Relaxed structures: Pnma YF3(010) on Pnma GeSe(001)

3 cells of YF3(010) on 2 of GeSe(001), with [101] along [010]; the film is strained by +2.1% and −2.5% in the plane and +0.6% along its normal. The learned potential PET-MAD placed the film on the substrate, for up to three pairs of terminations. DFT then relaxed up to 6 Å on each side of the interface, with the rest of the substrate held and the rest of the film rigid, and the same atoms of each slab alone.

The strained slab of Pnma YF3(010) alone (108 F and 36 Y atoms), relaxed in r2SCAN+rVV10:
144
Lattice="7.5709 0 0 0 10.9043 0 0 0 33.6" pbc="T T F"
F 4.036 0.671 6.936
F 7.113 1.731 6.923
F 1.513 4.306 6.937
F 4.589 5.367 6.922
F 6.559 7.941 6.937
F 2.064 9.001 6.923
F 1.566 0.261 8.149
F 3.391 3.106 8.114
F 6.612 3.896 8.148
F 0.867 6.741 8.114
F 4.088 7.531 8.149
F 5.914 10.376 8.115
Y 5.312 1.964 8.19
Y 1.165 2.502 8.195
Y 2.788 5.599 8.19
Y 6.211 6.137 8.195
Y 0.264 9.234 8.19
Y 3.687 9.772 8.195
F 4.001 0.671 9.518
F 7.096 1.646 9.519
F 1.477 4.306 9.518
F 4.572 5.28 9.519
F 6.524 7.941 9.518
F 2.047 8.915 9.52
F 1.868 1.906 10.337
F 4.987 2.835 10.334
F 6.916 5.541 10.337
F 2.463 6.47 10.334
F 4.392 9.176 10.337
F 7.511 10.104 10.334
Y 0.197 1.07 11.643
Y 3.69 1.501 11.645
F 7.355 3.334 11.649
Y 5.244 4.704 11.643
Y 1.166 5.135 11.645
F 4.831 6.969 11.649
Y 2.72 8.339 11.643
Y 6.213 8.77 11.645
F 2.307 10.604 11.649
F 5.632 0.368 11.654
F 3.108 4.003 11.654
F 0.585 7.637 11.654
F 1.867 1.927 12.933
F 5.016 2.824 12.928
F 6.914 5.561 12.933
F 2.492 6.459 12.928
F 4.391 9.196 12.933
F 7.539 10.094 12.928
F 3.973 0.712 13.796
F 7.122 1.611 13.792
F 1.449 4.347 13.796
F 4.599 5.246 13.792
F 6.496 7.982 13.796
F 2.075 8.881 13.792
F 1.637 0.2 15.082
Y 5.298 2.048 15.081
Y 1.227 2.464 15.082
F 3.357 3.179 15.082
F 6.684 3.835 15.082
Y 2.774 5.683 15.081
Y 6.274 6.099 15.082
F 0.833 6.814 15.082
F 4.161 7.47 15.082
Y 0.251 9.318 15.081
Y 3.75 9.733 15.082
F 5.881 10.449 15.082
F 3.973 0.711 16.368
F 7.121 1.612 16.372
F 1.45 4.346 16.368
F 4.598 5.247 16.372
F 6.497 7.98 16.368
F 2.074 8.882 16.372
F 1.867 1.927 17.231
F 5.015 2.823 17.234
F 6.915 5.562 17.231
F 2.492 6.458 17.234
F 4.391 9.197 17.231
F 7.539 10.093 17.234
F 5.633 0.358 18.52
Y 0.191 1.071 18.519
Y 3.691 1.485 18.519
F 7.35 3.338 18.518
F 3.109 3.993 18.52
Y 5.239 4.706 18.519
Y 1.167 5.12 18.519
F 4.826 6.972 18.518
F 0.586 7.628 18.52
Y 2.715 8.341 18.519
Y 6.215 8.755 18.519
F 2.303 10.607 18.518
F 1.867 1.927 19.809
F 5.016 2.824 19.805
F 6.914 5.561 19.809
F 2.492 6.459 19.805
F 4.391 9.196 19.809
F 7.539 10.094 19.805
F 3.973 0.712 20.672
F 7.122 1.611 20.668
F 1.449 4.347 20.672
F 4.599 5.246 20.668
F 6.496 7.982 20.672
F 2.075 8.881 20.668
F 1.639 0.201 21.957
Y 5.296 2.042 21.964
Y 1.226 2.462 21.968
F 3.358 3.176 21.95
F 6.686 3.836 21.957
Y 2.773 5.676 21.964
Y 6.273 6.097 21.968
F 0.834 6.811 21.95
F 4.162 7.47 21.957
Y 0.249 9.311 21.964
Y 3.749 9.732 21.968
F 5.882 10.445 21.95
F 4.003 0.704 23.272
F 7.123 1.627 23.266
F 1.48 4.339 23.272
F 4.599 5.261 23.266
F 6.527 7.973 23.272
F 2.076 8.896 23.266
F 1.893 1.894 24.097
F 4.988 2.863 24.096
F 6.94 5.529 24.097
F 2.464 6.498 24.096
F 4.417 9.164 24.097
F 7.511 10.133 24.096
Y 0.247 1.035 25.42
Y 3.677 1.564 25.429
Y 5.294 4.67 25.42
Y 1.153 5.199 25.429
Y 2.771 8.305 25.42
Y 6.201 8.833 25.429
F 5.597 0.426 25.505
F 7.423 3.276 25.467
F 3.074 4.061 25.505
F 4.899 6.91 25.467
F 0.55 7.696 25.505
F 2.375 10.545 25.467
F 1.868 1.802 26.704
F 4.95 2.859 26.692
F 6.915 5.436 26.704
F 2.426 6.494 26.692
F 4.392 9.071 26.704
F 7.474 10.129 26.692
